Relaxed structures from a DFT study of interstitial H in amorphous In-Ga-Zn oxide (In:Ga:Zn = 1:4:1)

They can include metastable forms and reference structures, such as a clean host or a free molecule. Learned potentials proposed many of the starting structures, and made any amorphous part.

A periodic cell (Ga48HIn12O102Zn12, charge +1), relaxed in r2SCAN:
175
Lattice="12.9088 0 0 0 12.9088 0 0 0 12.9088" pbc="T T T"
In 2.746 10.101 0.014
O 8.102 1.135 0.149
O 10.902 9.269 0.335
In 1.265 0.173 0.432
O 6.88 6.12 0.402
O 4.863 10.848 0.437
Ga 7.048 4.209 0.62
O 12.372 1.278 0.805
Zn 10.751 0.2 1.032
O 12.801 3.83 0.979
Ga 1.024 5.301 1.142
Ga 6.269 9.72 1.073
Ga 8.896 6.551 1.164
O 7.851 10.686 1.208
O 12.875 11.469 1.187
Ga 4.59 12.589 1.169
O 10.013 2.155 1.259
O 4.301 6.824 1.35
In 11.924 7.817 1.493
O 8.641 4.759 1.626
O 2.834 12.465 1.674
O 3.831 2.349 1.759
O 6.864 2.79 1.79
Ga 8.369 1.639 2.037
Ga 6.062 7.017 2.049
O 2.379 9.655 1.988
Ga 11.661 2.729 2.051
O 0.727 6.834 2.093
O 7.772 7.785 2.059
O 10.278 6.981 2.361
O 5.658 0.222 2.531
O 5.459 8.876 2.505
O 2.102 4.691 2.58
Ga 0.752 10.464 2.557
O 9.305 12.784 2.683
Zn 3.663 5.773 2.931
Ga 2.659 3.043 2.974
Ga 8.403 11.087 2.983
Ga 3.664 8.992 3.092
O 12.698 9.024 3.106
In 5.45 2.278 3.161
O 11.081 4.024 3.277
Ga 9.239 4.244 3.293
O 11.79 1.382 3.521
O 5.592 5.978 3.504
O 1.738 1.61 3.595
Zn 2.695 12.804 3.612
O 8.636 2.496 3.722
O 2.926 7.423 3.788
Ga 0.916 7.622 3.812
O 9.485 9.914 3.832
In 9.041 7.829 3.889
O 1.277 11.516 3.932
Ga 10.546 0.152 4.123
O 6.977 11.095 4.128
O 4.07 3.593 4.153
O 8.741 5.637 4.413
O 4.192 10.109 4.449
Zn 5.667 12.413 4.352
Zn 6.118 9.428 4.595
O 11.446 11.559 4.621
Ga 0.288 1.605 4.698
Zn 12.162 4.638 4.715
O 12.769 6.423 4.785
O 6.102 1.387 5.042
O 7.243 7.932 5.016
Ga 6.066 6.527 5.228
O 3.887 12.733 5.229
O 0.301 3.224 5.534
O 1.406 8.486 5.455
Ga 10.548 10.108 5.507
Ga 0.285 11.385 5.48
O 10.38 8.231 5.557
O 9.725 0.605 5.686
In 8.027 1.801 5.692
Ga 2.973 7.505 5.798
Ga 3.958 4.336 5.877
O 4.802 7.749 5.916
Ga 3.473 11.003 5.901
O 0.369 0.322 6.026
Ga 11.734 7.171 6.072
Ga 9.012 5.312 6.184
O 2.707 5.675 6.213
O 5.652 4.988 6.257
O 10.832 5.482 6.412
Zn 4.548 1.368 6.491
O 8.277 3.65 6.456
O 12.303 10.123 6.543
O 1.819 10.95 6.632
O 3.162 2.891 6.715
O 9.517 10.904 6.892
Ga 1.405 3.346 7.029
O 4.7 10.469 7.167
Ga 0.987 9.32 7.262
O 7.807 6.007 7.411
Ga 9.964 12.632 7.363
O 5.924 2.493 7.627
Ga 6.828 4.17 7.609
Zn 5.364 8.618 7.564
O 12.562 7.572 7.713
O 2.476 8.123 7.662
Ga 0.33 0.343 7.86
O 0.481 4.632 7.95
O 8.666 1.064 7.974
Zn 11.441 4.753 8.082
In 1.64 6.285 8.171
O 11.511 0.044 8.336
O 4.376 0.414 8.386
O 1.008 2.049 8.357
O 7.057 8.777 8.44
O 11.155 2.923 8.579
Ga 5.028 11.568 8.595
Ga 8.018 7.261 8.714
O 9.608 8.219 8.68
In 8.568 10.145 8.681
O 6.861 11.664 8.674
Ga 9.467 2.425 9.016
O 8.405 3.871 9.034
O 4.713 7.524 9.08
Ga 11.268 7.583 9.057
O 1.488 12.566 9.099
Ga 5.271 1.957 9.246
O 2.988 5.044 9.283
O 1.302 9.72 9.32
O 5.946 4.539 9.357
Ga 7.85 0.083 9.458
Zn 2.665 1.067 9.514
O 9.367 11.891 9.486
Ga 12.665 2.709 9.607
Ga 4.604 5.786 9.59
O 10.984 5.845 9.597
In 3.124 8.733 9.718
O 4.373 10.531 10.004
O 1.424 7.016 10.238
O 6.686 1.302 10.285
Ga 1.119 11.245 10.301
O 3.839 2.285 10.355
Ga 7.519 4.611 10.404
O 7.593 6.502 10.411
In 10.986 12.8 10.515
O 9.424 1.427 10.611
O 11.623 8.353 10.679
Zn 1.804 5.065 10.819
O 12.467 1.369 10.863
O 0.233 3.977 10.882
O 12.322 11.292 10.996
O 8.855 9.624 11.204
Zn 5.693 10.482 11.345
O 4.891 6.167 11.436
Ga 0.364 7.85 11.454
In 11.216 5.334 11.596
O 7.157 11.814 11.577
Ga 6.486 7.125 11.774
Ga 10.092 8.446 11.77
O 2.078 11.736 11.839
O 3.276 8.422 11.854
Ga 6.671 0.649 12.044
O 10.885 3.378 11.976
O 8.014 3.792 11.959
H 5.109 4.731 12.177
Ga 9.332 2.433 12.25
Ga 12.805 2.645 12.33
O 6.301 8.84 12.328
O 9.697 6.742 12.385
Ga 8.652 11.027 12.389
O 1.761 2.007 12.475
In 3.769 2.499 12.531
O 10.267 11.935 12.53
O 4.953 0.719 12.601
O 12.591 6.515 12.627
Ga 3.556 6.77 12.624
O 0.685 9.275 12.554
O 5.329 3.9 12.658
O 2.331 5.386 12.668
Ga 12.124 10.527 12.655

A periodic cell (Ga48HIn12O102Zn12, charge +1), relaxed in HSE06:
175
Lattice="12.9088 0 0 0 12.9088 0 0 0 12.9088" pbc="T T T"
O 8.099 1.165 0.147
O 10.944 9.259 0.346
In 1.273 0.166 0.416
O 6.875 6.108 0.415
O 4.853 10.845 0.441
Ga 7.05 4.2 0.617
O 12.392 1.272 0.809
Zn 10.761 0.205 1.011
O 12.821 3.816 0.978
Ga 1.03 5.293 1.147
Ga 6.26 9.727 1.073
O 10.031 2.146 1.247
Ga 8.893 6.545 1.177
O 7.844 10.681 1.223
O 12.9 11.459 1.167
Ga 4.582 12.581 1.167
O 4.305 6.85 1.337
In 11.914 7.8 1.514
O 8.65 4.754 1.621
O 2.828 12.49 1.669
O 3.835 2.36 1.755
O 6.877 2.799 1.813
Ga 8.39 1.656 2.029
Ga 11.672 2.724 2.046
O 2.399 9.676 1.971
O 0.692 6.8 2.116
Ga 6.059 7.019 2.051
O 7.769 7.766 2.07
O 10.265 6.991 2.373
O 5.627 0.22 2.539
O 5.46 8.881 2.506
Ga 0.77 10.466 2.542
O 2.123 4.686 2.57
O 9.299 12.79 2.69
Zn 3.649 5.807 2.908
Ga 2.677 3.044 2.981
Ga 8.405 11.09 2.989
In 5.448 2.268 3.147
Ga 3.664 9.002 3.087
O 12.725 9.023 3.084
O 11.103 4.027 3.266
Ga 9.267 4.261 3.284
O 11.798 1.386 3.523
O 5.57 5.985 3.499
O 1.746 1.628 3.619
Zn 2.686 12.815 3.612
O 8.673 2.511 3.705
O 2.91 7.443 3.777
Ga 0.904 7.62 3.821
O 9.481 9.912 3.833
In 9.033 7.831 3.899
O 1.269 11.521 3.922
Ga 10.548 0.162 4.114
O 6.987 11.1 4.137
O 4.082 3.561 4.165
O 8.765 5.632 4.42
O 4.189 10.109 4.446
Zn 5.681 12.424 4.357
Zn 6.122 9.433 4.582
O 11.438 11.571 4.624
Ga 0.289 1.609 4.704
Zn 12.173 4.643 4.716
O 12.747 6.436 4.796
O 6.124 1.398 5.027
O 7.231 7.919 5.005
Ga 6.043 6.529 5.219
O 3.896 12.733 5.23
O 0.291 3.22 5.546
O 1.405 8.476 5.459
Ga 10.552 10.111 5.497
Ga 0.285 11.389 5.472
In 8.041 1.829 5.641
O 10.375 8.238 5.553
O 9.72 0.626 5.671
Ga 2.967 7.501 5.796
Ga 3.957 4.332 5.875
O 4.792 7.748 5.913
Ga 3.479 11.006 5.896
O 0.357 0.321 6.029
Ga 11.712 7.168 6.088
Ga 9.005 5.305 6.193
O 2.716 5.676 6.205
O 5.649 4.992 6.252
O 10.818 5.486 6.437
Zn 4.546 1.376 6.489
O 8.258 3.648 6.457
O 12.308 10.125 6.525
O 1.821 10.943 6.61
O 3.147 2.9 6.716
O 9.526 10.925 6.879
Ga 1.395 3.349 7.037
Ga 0.988 9.319 7.245
O 4.695 10.467 7.164
Ga 9.969 12.654 7.335
O 7.82 5.999 7.43
O 5.896 2.502 7.641
Ga 6.814 4.169 7.611
Zn 5.356 8.614 7.566
O 12.539 7.582 7.718
O 2.464 8.116 7.66
Ga 0.31 0.352 7.861
O 0.492 4.656 7.936
O 8.681 1.047 7.984
Zn 11.455 4.765 8.103
In 1.653 6.289 8.178
O 11.494 0.047 8.336
O 4.38 0.398 8.387
O 0.984 2.055 8.361
O 7.067 8.774 8.413
O 11.147 2.937 8.598
In 8.564 10.149 8.625
Ga 5.034 11.557 8.589
Ga 8.022 7.265 8.72
O 9.604 8.233 8.69
O 6.865 11.655 8.657
Ga 9.464 2.416 9.02
O 8.389 3.847 9.037
O 4.693 7.537 9.084
Ga 11.261 7.597 9.069
O 1.465 12.575 9.097
Ga 5.276 1.919 9.249
O 5.955 4.578 9.346
O 2.99 5.065 9.299
O 1.318 9.735 9.302
Ga 7.86 0.063 9.444
Zn 2.666 1.062 9.501
O 9.352 11.855 9.517
Ga 12.644 2.687 9.625
Ga 4.606 5.802 9.598
O 10.989 5.859 9.618
In 3.118 8.746 9.712
O 4.386 10.525 9.996
O 1.402 7.017 10.232
O 6.693 1.265 10.279
Ga 1.111 11.246 10.291
O 3.855 2.257 10.361
Ga 7.52 4.622 10.394
O 7.599 6.509 10.42
In 10.969 12.778 10.518
O 9.436 1.425 10.614
O 11.617 8.358 10.691
Zn 1.786 5.072 10.821
O 12.44 1.356 10.878
O 0.238 3.952 10.883
O 12.32 11.289 10.998
O 8.842 9.592 11.268
Zn 5.699 10.464 11.345
O 4.901 6.167 11.441
Ga 0.351 7.834 11.459
In 11.203 5.338 11.607
O 7.153 11.798 11.602
Ga 6.496 7.116 11.791
O 3.282 8.427 11.835
Ga 10.102 8.442 11.799
O 2.072 11.721 11.832
O 8.005 3.797 11.95
Ga 6.684 0.634 12.043
O 10.884 3.393 11.986
Ga 9.333 2.442 12.236
H 5.107 4.72 12.184
Ga 12.818 2.638 12.333
O 6.286 8.826 12.346
O 9.7 6.74 12.406
Ga 8.652 11.017 12.403
O 1.775 1.99 12.462
In 3.781 2.473 12.53
O 0.711 9.265 12.528
O 10.254 11.938 12.529
O 4.973 0.717 12.614
O 12.571 6.516 12.631
Ga 3.563 6.781 12.612
Ga 12.161 10.505 12.648
O 5.322 3.892 12.664
O 2.314 5.428 12.666
In 2.748 10.091 12.903

A periodic cell (Ga48In12O102Zn12), relaxed in r2SCAN:
174
Lattice="12.9088 0 0 0 12.9088 0 0 0 12.9088" pbc="T T T"
In 2.807 10.118 0.006
O 8.139 1.398 0.218
In 1.278 0.136 0.258
O 10.778 9.346 0.348
O 4.836 10.843 0.484
Ga 7.323 4.078 0.584
O 6.816 5.913 0.628
O 12.516 1.279 0.693
Ga 6.225 9.704 0.896
O 0.178 3.701 0.953
Zn 10.949 0.141 1.065
Ga 0.85 5.412 1.116
O 7.813 10.702 1.1
Ga 4.53 12.564 1.075
O 12.797 11.507 1.157
O 10.203 2.103 1.259
Ga 8.89 6.571 1.296
O 4.231 6.711 1.45
O 3.891 2.964 1.534
In 11.883 7.983 1.528
O 2.745 12.346 1.476
O 8.904 4.743 1.647
Ga 11.838 2.699 1.994
O 7.001 2.872 1.976
O 2.357 9.634 1.966
Ga 8.565 1.761 2.123
O 0.647 6.932 2.112
Ga 6.004 6.97 2.143
O 7.724 7.736 2.15
O 10.287 7.083 2.425
O 5.434 8.862 2.395
Ga 0.797 10.576 2.518
O 4.888 0.398 2.72
O 9.321 12.835 2.692
Ga 2.585 3.156 2.813
O 1.757 4.77 2.837
Ga 8.412 11.126 2.88
In 5.384 2.457 3.119
O 11.414 4.119 3.138
Zn 3.557 5.758 3.065
Ga 3.665 8.997 3.062
O 12.707 9.168 3.133
Ga 9.582 4.352 3.338
O 1.853 1.598 3.384
O 11.901 1.342 3.453
Zn 2.913 12.831 3.486
O 5.519 6.031 3.638
O 9.011 2.59 3.774
O 2.877 7.47 3.818
Ga 0.873 7.758 3.846
O 9.435 9.98 3.824
O 6.88 11.181 3.877
O 1.379 11.62 3.885
In 9.014 7.887 3.958
Ga 10.589 0.211 4.142
O 3.956 3.712 4.073
Zn 0.065 4.738 4.153
O 8.866 5.672 4.444
O 4.208 10.084 4.44
Zn 5.734 12.569 4.359
Zn 6.136 9.498 4.481
Ga 0.449 1.577 4.583
O 11.497 11.594 4.565
O 6.285 1.494 4.821
O 12.75 6.501 4.787
O 7.184 7.998 5.063
O 0.482 3.237 5.335
Ga 6.019 6.563 5.344
O 3.973 12.745 5.315
Ga 0.361 11.437 5.43
O 10.425 8.31 5.517
O 1.407 8.547 5.499
Ga 10.598 10.173 5.49
O 9.743 0.58 5.714
In 8.125 1.881 5.655
Ga 2.928 7.498 5.832
Ga 3.901 4.333 5.873
Ga 3.55 11.008 5.917
O 0.462 0.364 5.976
Ga 11.652 7.116 6.093
O 4.742 7.703 6.066
O 5.596 4.947 6.247
Ga 8.89 5.373 6.249
O 2.622 5.662 6.168
O 8.232 3.688 6.545
O 12.337 10.219 6.514
Zn 4.412 1.303 6.586
O 1.876 10.983 6.616
O 3.11 2.891 6.69
O 10.606 5.71 6.703
O 9.507 10.863 6.889
Ga 1.347 3.371 6.969
O 4.784 10.428 7.156
Ga 0.977 9.38 7.251
O 7.617 6.068 7.431
Ga 9.924 12.603 7.437
O 5.807 2.436 7.544
Ga 6.701 4.121 7.661
O 12.469 7.599 7.742
O 2.428 8.086 7.705
Zn 5.278 8.591 7.674
Ga 0.389 0.378 7.823
O 0.345 4.669 7.798
O 8.594 0.995 8.007
Zn 11.33 4.739 8.137
In 1.467 6.305 8.154
O 11.562 0.032 8.282
O 0.874 2.122 8.281
O 4.437 0.286 8.385
O 10.976 2.935 8.612
In 8.582 10.079 8.701
Ga 5.029 11.483 8.658
O 9.472 8.107 8.754
O 6.941 8.713 8.834
O 6.881 11.506 8.768
Ga 7.904 7.097 8.915
Ga 9.278 2.399 9.033
O 8.12 3.765 9.143
Ga 11.176 7.52 9.092
Ga 5.184 1.832 9.173
O 1.205 9.774 9.204
O 1.516 12.703 9.159
O 5.741 4.511 9.293
O 2.866 5.185 9.281
O 4.675 7.595 9.318
O 9.435 11.872 9.397
Ga 12.534 2.71 9.544
Ga 7.805 12.856 9.625
Ga 4.517 5.79 9.684
O 10.949 5.805 9.719
In 2.896 8.669 9.784
O 4.363 10.319 9.961
Zn 2.238 1.292 10.154
O 6.685 1.399 10.198
Ga 1.07 11.278 10.196
O 3.832 2.348 10.296
O 1.247 7.088 10.27
O 7.435 6.232 10.512
Zn 5.83 9.196 10.469
In 11.008 12.807 10.457
O 9.477 1.432 10.646
Ga 7.132 4.222 10.621
O 11.471 8.351 10.716
O 12.53 1.327 10.787
O 0.405 3.844 10.754
Zn 1.725 5.161 10.841
O 12.303 11.265 10.957
O 8.755 9.735 11.167
O 4.782 6.017 11.547
O 7.422 12.21 11.465
Ga 0.148 7.758 11.558
In 10.711 5.32 11.72
O 2.047 11.635 11.739
Ga 9.946 8.539 11.797
O 3.219 8.378 11.908
Ga 6.74 0.954 12.026
O 11.112 3.35 11.996
O 8.556 4.046 11.978
Ga 6.443 6.783 11.958
O 1.95 1.869 12.143
O 6.089 3.465 12.097
Ga 0.042 2.669 12.227
Ga 9.537 2.422 12.271
O 6.285 8.589 12.278
Ga 8.644 11.182 12.338
In 4.032 2.682 12.373
O 9.45 6.883 12.445
O 10.32 11.977 12.526
O 0.542 9.186 12.648
Ga 12.067 10.534 12.624
O 5.048 0.822 12.69
O 2.191 5.468 12.712
O 12.344 6.412 12.701
Ga 3.519 6.738 12.707

A periodic cell (Ga48In12O102Zn12), relaxed in HSE06:
174
Lattice="12.9088 0 0 0 12.9088 0 0 0 12.9088" pbc="T T T"
O 8.144 1.407 0.214
In 1.285 0.138 0.251
O 10.826 9.328 0.35
O 4.824 10.847 0.487
Ga 7.319 4.078 0.575
O 6.816 5.914 0.629
O 12.536 1.282 0.702
O 0.175 3.705 0.95
Ga 6.215 9.711 0.888
Zn 10.964 0.145 1.043
Ga 0.856 5.408 1.113
O 7.809 10.695 1.111
O 12.821 11.504 1.14
Ga 4.523 12.562 1.087
O 10.215 2.09 1.246
Ga 8.882 6.567 1.301
O 4.233 6.734 1.427
O 3.897 2.949 1.53
O 2.74 12.378 1.477
O 8.902 4.746 1.645
In 11.87 7.962 1.551
O 2.376 9.66 1.944
Ga 11.839 2.698 1.99
O 7.011 2.872 1.968
Ga 8.577 1.765 2.111
O 0.615 6.902 2.132
Ga 5.997 6.972 2.139
O 7.718 7.717 2.165
O 10.269 7.089 2.435
O 5.433 8.867 2.387
Ga 0.814 10.58 2.502
O 4.881 0.394 2.728
O 9.307 12.84 2.708
Ga 2.611 3.151 2.827
O 1.784 4.763 2.825
Ga 8.405 11.128 2.891
Zn 3.535 5.793 3.035
In 5.399 2.442 3.103
O 11.422 4.121 3.126
Ga 3.666 9.013 3.052
O 12.731 9.167 3.108
Ga 9.596 4.371 3.326
O 1.849 1.614 3.407
O 11.894 1.345 3.459
Zn 2.903 12.847 3.491
O 5.484 6.039 3.627
O 9.037 2.608 3.747
O 2.86 7.496 3.803
O 9.422 9.975 3.831
Ga 0.864 7.762 3.853
O 6.883 11.185 3.892
O 1.371 11.62 3.878
In 9.004 7.885 3.967
Ga 10.585 0.211 4.143
O 3.981 3.666 4.081
Zn 0.062 4.749 4.151
O 4.205 10.086 4.436
Zn 5.743 12.585 4.37
O 8.879 5.664 4.454
Zn 6.137 9.501 4.475
Ga 0.437 1.586 4.589
O 11.485 11.596 4.574
O 6.346 1.497 4.767
O 12.74 6.508 4.794
O 7.17 7.98 5.052
O 0.463 3.242 5.338
Ga 5.994 6.559 5.329
O 3.98 12.75 5.33
Ga 0.359 11.44 5.423
O 10.423 8.31 5.512
O 1.405 8.536 5.504
Ga 10.594 10.17 5.492
In 8.156 1.913 5.592
O 9.74 0.596 5.715
Ga 2.922 7.491 5.827
Ga 3.903 4.323 5.863
Ga 3.557 11.01 5.911
O 0.452 0.363 5.977
O 2.634 5.66 6.149
Ga 11.638 7.111 6.102
O 4.731 7.702 6.061
O 5.595 4.947 6.24
Ga 8.885 5.36 6.257
O 8.217 3.677 6.547
O 12.344 10.218 6.503
Zn 4.339 1.297 6.635
O 1.88 10.979 6.593
O 3.081 2.902 6.686
O 10.597 5.705 6.712
O 9.509 10.867 6.892
Ga 1.323 3.383 6.968
O 4.787 10.431 7.149
Ga 0.984 9.387 7.239
O 7.63 6.053 7.447
Ga 9.916 12.607 7.434
O 5.763 2.441 7.561
Ga 6.686 4.108 7.663
O 12.453 7.598 7.745
O 2.418 8.082 7.703
Zn 5.276 8.591 7.667
Ga 0.365 0.393 7.822
O 0.349 4.697 7.788
O 8.603 0.968 8.042
Zn 11.338 4.75 8.152
In 1.468 6.315 8.161
O 11.545 0.037 8.286
O 0.831 2.135 8.27
O 4.435 0.271 8.409
O 10.959 2.954 8.642
In 8.584 10.07 8.686
Ga 5.038 11.472 8.654
O 9.47 8.111 8.761
O 6.947 8.707 8.829
O 6.886 11.488 8.774
Ga 7.907 7.094 8.918
Ga 9.27 2.384 9.049
O 8.089 3.727 9.148
Ga 11.174 7.529 9.099
Ga 5.198 1.807 9.191
O 1.229 9.794 9.189
O 1.493 12.724 9.158
O 5.747 4.543 9.288
O 2.862 5.205 9.288
O 4.665 7.603 9.307
O 9.438 11.836 9.416
Ga 12.51 2.689 9.562
Ga 7.817 12.83 9.63
Ga 4.513 5.802 9.681
O 10.953 5.818 9.735
In 2.896 8.675 9.772
O 4.365 10.313 9.948
Zn 2.245 1.289 10.172
O 6.689 1.359 10.211
Ga 1.072 11.288 10.189
O 3.853 2.326 10.317
O 1.241 7.095 10.262
O 7.442 6.239 10.521
Zn 5.827 9.188 10.461
In 11.001 12.787 10.459
Ga 7.125 4.235 10.621
O 9.493 1.424 10.659
O 11.476 8.353 10.72
O 12.505 1.319 10.804
O 0.412 3.82 10.751
Zn 1.707 5.165 10.838
O 12.311 11.267 10.955
O 8.763 9.71 11.204
O 4.782 6.04 11.537
O 7.443 12.186 11.475
Ga 0.152 7.762 11.557
In 10.729 5.331 11.726
O 2.049 11.641 11.734
Ga 9.966 8.53 11.814
O 3.223 8.39 11.886
Ga 6.761 0.915 12.033
O 11.111 3.369 12.006
O 8.548 4.041 11.977
Ga 6.443 6.784 11.963
O 1.956 1.862 12.144
O 6.076 3.495 12.093
Ga 0.043 2.667 12.233
Ga 9.539 2.432 12.264
O 6.277 8.589 12.279
In 4.058 2.655 12.381
Ga 8.658 11.159 12.352
O 9.471 6.876 12.463
O 10.327 11.96 12.532
O 0.581 9.197 12.614
Ga 12.101 10.52 12.618
O 5.078 0.815 12.713
O 2.179 5.504 12.704
O 12.346 6.425 12.699
Ga 3.519 6.755 12.689
In 2.806 10.117 12.889

A periodic cell (Ga48HIn12O102Zn12, charge +1), relaxed in r2SCAN:
175
Lattice="12.9088 0 0 0 12.9088 0 0 0 12.9088" pbc="T T T"
O 10.908 9.328 0.342
In 1.517 0.169 0.441
O 7.831 1.994 0.382
Ga 7.239 4.054 0.483
O 6.874 5.977 0.497
O 4.922 10.896 0.503
O 12.624 1.234 0.77
Ga 6.237 9.652 0.876
O 0.126 3.663 1.01
Zn 11.057 0.105 1.06
Ga 4.955 12.681 1.074
Ga 0.996 5.25 1.231
Ga 8.827 6.544 1.2
O 7.833 10.609 1.159
O 0.052 11.495 1.163
O 10.117 1.878 1.298
O 3.718 3.065 1.345
O 8.821 4.68 1.499
O 4.281 6.46 1.482
In 11.876 7.811 1.479
H 5.141 3.393 1.67
O 3.19 12.736 1.683
O 6.114 3.591 1.924
Ga 11.75 2.602 1.984
O 2.445 9.725 1.962
O 0.695 6.833 2.087
Ga 6.034 6.865 2.107
O 7.719 7.701 2.146
O 6.349 0.395 2.192
Ga 8.097 1.367 2.162
O 5.383 8.729 2.273
O 10.243 6.98 2.367
Ga 0.791 10.453 2.522
Ga 2.72 3.044 2.846
O 9.171 12.773 2.825
O 1.731 4.617 2.931
Ga 3.691 8.925 3.04
Ga 8.288 11.081 2.97
Zn 3.545 5.638 3.084
O 12.706 9.041 3.071
O 11.238 3.947 3.189
Ga 9.42 4.242 3.185
O 11.798 1.261 3.516
O 1.825 1.591 3.487
O 8.256 2.73 3.471
Zn 2.77 12.778 3.571
O 5.806 5.878 3.685
O 2.929 7.374 3.8
Ga 0.871 7.647 3.828
In 9.007 7.854 3.903
O 9.362 9.952 3.891
O 1.272 11.568 3.87
In 6.256 3.629 4.021
O 6.803 11.204 4.033
O 4.018 3.817 4.052
Zn 12.857 4.621 4.147
Zn 5.818 12.835 4.052
Ga 10.454 0.16 4.223
O 8.758 5.58 4.336
O 4.2 9.881 4.505
Ga 0.359 1.545 4.616
O 12.716 6.409 4.749
Zn 6.142 9.555 4.698
O 11.404 11.578 4.686
O 6.107 1.636 4.988
O 7.215 8.037 5.095
O 4.037 12.69 5.078
O 0.371 3.185 5.408
Ga 6.131 6.573 5.414
O 1.401 8.487 5.449
O 10.416 8.252 5.495
Ga 10.535 10.118 5.543
Ga 0.315 11.408 5.451
O 9.568 0.581 5.78
Ga 2.937 7.489 5.814
Ga 3.605 11 5.849
Ga 3.789 4.346 5.86
O 0.452 0.322 6.014
O 5.614 4.761 6.044
Ga 8.901 5.269 6.133
Ga 11.643 7.056 6.066
O 4.756 7.545 6.149
O 2.569 5.666 6.205
In 7.781 1.609 6.254
O 8.07 3.644 6.284
Zn 4.456 1.309 6.396
O 10.589 5.613 6.627
O 12.36 10.168 6.551
O 1.93 10.962 6.556
O 3.098 2.849 6.655
Ga 1.313 3.304 6.996
O 9.506 10.838 6.979
O 4.876 10.444 7.082
Ga 1.032 9.389 7.245
O 7.561 6.057 7.254
O 5.96 2.366 7.525
Ga 9.942 12.578 7.499
Ga 6.705 4.135 7.601
O 12.445 7.511 7.717
O 2.42 8.084 7.686
Zn 5.228 8.598 7.68
Ga 0.379 0.325 7.866
O 0.339 4.602 7.864
O 8.611 0.976 8.141
Zn 11.307 4.718 8.121
In 1.434 6.288 8.139
O 4.487 0.265 8.193
O 11.552 0.02 8.339
O 0.878 2.071 8.332
Ga 5.022 11.472 8.623
O 10.95 2.926 8.668
O 9.451 8.091 8.687
Ga 7.875 7.103 8.771
O 6.928 8.719 8.774
In 8.594 10.071 8.798
O 8.138 3.785 9.008
O 6.848 11.457 9.001
Ga 5.169 1.766 9.1
Ga 11.152 7.512 9.069
Ga 9.285 2.404 9.198
O 5.728 4.543 9.172
O 1.24 9.789 9.228
O 1.534 12.656 9.179
O 2.839 5.181 9.289
O 4.659 7.595 9.314
O 9.427 11.891 9.484
Ga 12.531 2.726 9.564
Ga 4.493 5.786 9.664
O 10.924 5.798 9.686
In 2.872 8.619 9.814
Ga 7.797 12.813 9.827
O 4.309 10.315 9.906
Zn 2.183 1.292 10.123
O 6.679 1.403 10.126
O 3.8 2.324 10.17
O 1.239 7.087 10.246
Ga 1.133 11.268 10.284
O 7.415 6.256 10.371
Zn 5.821 9.247 10.415
Ga 7.155 4.285 10.503
O 11.459 8.414 10.647
In 11.001 12.804 10.559
O 12.46 1.362 10.82
O 9.438 1.473 10.812
O 0.368 3.845 10.803
Zn 1.671 5.177 10.844
O 12.356 11.298 11.01
O 8.761 9.81 11.208
O 4.821 5.976 11.516
Ga 0.12 7.781 11.511
In 10.664 5.34 11.689
O 7.516 12.474 11.715
O 8.565 4.128 11.83
Ga 6.471 6.836 11.845
Ga 9.983 8.606 11.802
O 2.129 11.66 11.844
O 6.075 3.421 11.912
O 3.325 8.304 11.943
Ga 6.667 1.292 11.991
O 1.911 1.829 12.088
O 11.102 3.405 12.167
O 6.308 8.63 12.193
Ga 0.025 2.64 12.27
In 3.916 2.695 12.253
Ga 9.525 2.517 12.428
O 9.415 6.95 12.381
Ga 8.636 11.218 12.441
O 4.983 0.874 12.532
O 0.684 9.193 12.54
O 12.27 6.478 12.628
O 10.331 11.965 12.583
O 2.19 5.428 12.71
Ga 3.571 6.64 12.732
Ga 12.218 10.502 12.65
In 2.951 10.081 12.882
